Relaxed structures: Fm-3m Ag(111) on Cmcm ZrSi2(021)

9 cells of Ag(111) on 2 of ZrSi2(021), with [2-31] along [100]; the film is strained by −1.6% and −4.8% in the plane and +2.7% along its normal. The learned potential PET-MAD placed the film on the substrate, for up to three pairs of terminations. DFT then relaxed up to 6 Å on each side of the interface, with the rest of the substrate held and the rest of the film rigid, and the same atoms of each slab alone.

The interface (Ag45Si32Zr16), relaxed in r2SCAN+rVV10:
93
Lattice="-7.3641 0 0 1.841 -8.2624 0 0 0 38.4" pbc="T T F"
Si -3.679 -3.337 7.396
Si 0.003 -3.337 7.396
Si -3.679 -7.183 7.869
Si 0.003 -7.183 7.869
Zr -5.521 -1.564 8.471
Zr -1.839 -1.564 8.471
Zr -5.524 -5.125 8.63
Zr -1.842 -5.125 8.63
Si -5.52 -7.873 9.336
Si -1.838 -7.873 9.336
Si -3.681 -3.14 9.719
Si 0.001 -3.14 9.719
Si -3.683 -5.346 10.646
Si -0.001 -5.346 10.646
Si -5.523 -0.494 11.071
Si -1.841 -0.494 11.071
Zr -5.523 -3.209 11.733
Zr -1.841 -3.209 11.733
Zr -5.524 -6.826 11.998
Zr -1.842 -6.826 11.998
Si -3.682 -1.289 12.669
Si 0 -1.289 12.669
Si -3.682 -4.729 13.011
Si 0 -4.729 13.011
Si -3.682 -6.922 13.969
Si 0 -6.922 13.969
Si -5.523 -2.1 14.311
Si -1.841 -2.1 14.311
Zr -5.52 -4.838 15.004
Zr -1.839 -4.84 15.002
Zr -3.687 -0.171 15.256
Zr -0.004 -0.17 15.261
Si -3.678 -2.906 15.924
Si 0.005 -2.906 15.939
Si -3.679 -6.341 16.315
Si 0.005 -6.346 16.317
Si -5.534 -0.283 17.226
Si -1.846 -0.293 17.227
Si -5.513 -3.761 17.666
Si -1.841 -3.748 17.664
Zr -5.514 -6.525 18.312
Zr -1.835 -6.532 18.298
Zr -3.713 -1.795 18.482
Zr -0.015 -1.801 18.509
Si -3.65 -4.495 19.149
Si 0.019 -4.531 19.125
Si -3.693 -8.25 19.529
Si -0.009 -8.242 19.512
Ag 0.11 -6.317 21.169
Ag -2.536 -5.479 21.338
Ag -5.203 -4.532 21.263
Ag -3.133 -2.749 21.326
Ag -5.765 -1.793 21.309
Ag -1.885 -8.206 21.361
Ag -0.472 -3.592 21.404
Ag -4.65 -7.245 21.568
Ag -1.072 -0.947 21.591
Ag -0.317 -7.907 23.819
Ag -2.968 -7.013 23.827
Ag -5.666 -6.061 23.819
Ag -0.938 -5.179 23.762
Ag -3.596 -4.27 23.769
Ag -6.231 -3.337 23.777
Ag -4.183 -1.51 23.762
Ag -1.545 -2.454 23.862
Ag -6.845 -0.602 23.875
Ag 1.31 -7.638 26.212
Ag -1.349 -6.72 26.212
Ag -4.008 -5.802 26.212
Ag 0.697 -4.884 26.212
Ag -1.963 -3.966 26.212
Ag -4.622 -3.048 26.212
Ag 0.083 -2.13 26.212
Ag -2.576 -1.212 26.212
Ag -5.235 -0.294 26.212
Ag -4.463 -7.349 28.619
Ag 0.242 -6.431 28.619
Ag -2.417 -5.513 28.619
Ag -5.077 -4.595 28.619
Ag -0.372 -3.677 28.619
Ag -3.031 -2.759 28.619
Ag -5.69 -1.841 28.619
Ag -0.986 -0.923 28.619
Ag -3.645 -0.005 28.619
Ag -0.218 -7.977 31.056
Ag -2.878 -7.059 31.056
Ag -5.537 -6.141 31.056
Ag -0.832 -5.223 31.056
Ag -3.491 -4.305 31.056
Ag -6.151 -3.387 31.056
Ag -1.446 -2.469 31.056
Ag -4.105 -1.551 31.056
Ag -6.764 -0.633 31.056

The strained slab of Fm-3m Ag(111) alone (Ag45), relaxed in r2SCAN+rVV10:
45
Lattice="-7.3641 0 0 1.841 -8.2624 0 0 0 23.04" pbc="T T F"
Ag -1.889 -8.223 6.683
Ag -4.546 -7.308 6.684
Ag 0.157 -6.386 6.682
Ag -2.503 -5.469 6.675
Ag -5.16 -4.553 6.679
Ag -0.456 -3.633 6.679
Ag -3.116 -2.715 6.679
Ag -5.777 -1.799 6.681
Ag -1.072 -0.877 6.681
Ag -0.293 -7.941 9.114
Ag -2.953 -7.022 9.117
Ag -5.612 -6.105 9.113
Ag -0.908 -5.186 9.112
Ag -3.566 -4.269 9.11
Ag -6.225 -3.352 9.113
Ag -1.52 -2.433 9.115
Ag -4.179 -1.516 9.113
Ag -6.839 -0.597 9.116
Ag 1.307 -7.661 11.522
Ag -1.353 -6.743 11.522
Ag -4.012 -5.825 11.522
Ag 0.693 -4.907 11.522
Ag -1.966 -3.989 11.522
Ag -4.625 -3.071 11.522
Ag 0.079 -2.153 11.522
Ag -2.58 -1.235 11.522
Ag -5.239 -0.317 11.522
Ag -4.467 -7.372 13.928
Ag 0.238 -6.454 13.928
Ag -2.421 -5.536 13.928
Ag -5.081 -4.618 13.928
Ag -0.376 -3.7 13.928
Ag -3.035 -2.782 13.928
Ag -5.694 -1.864 13.928
Ag -0.989 -0.946 13.928
Ag -3.649 -0.028 13.928
Ag -0.222 -8 16.365
Ag -2.881 -7.082 16.365
Ag -5.541 -6.164 16.365
Ag -0.836 -5.246 16.365
Ag -3.495 -4.328 16.365
Ag -6.154 -3.41 16.365
Ag -1.45 -2.492 16.365
Ag -4.109 -1.574 16.365
Ag -6.768 -0.656 16.365
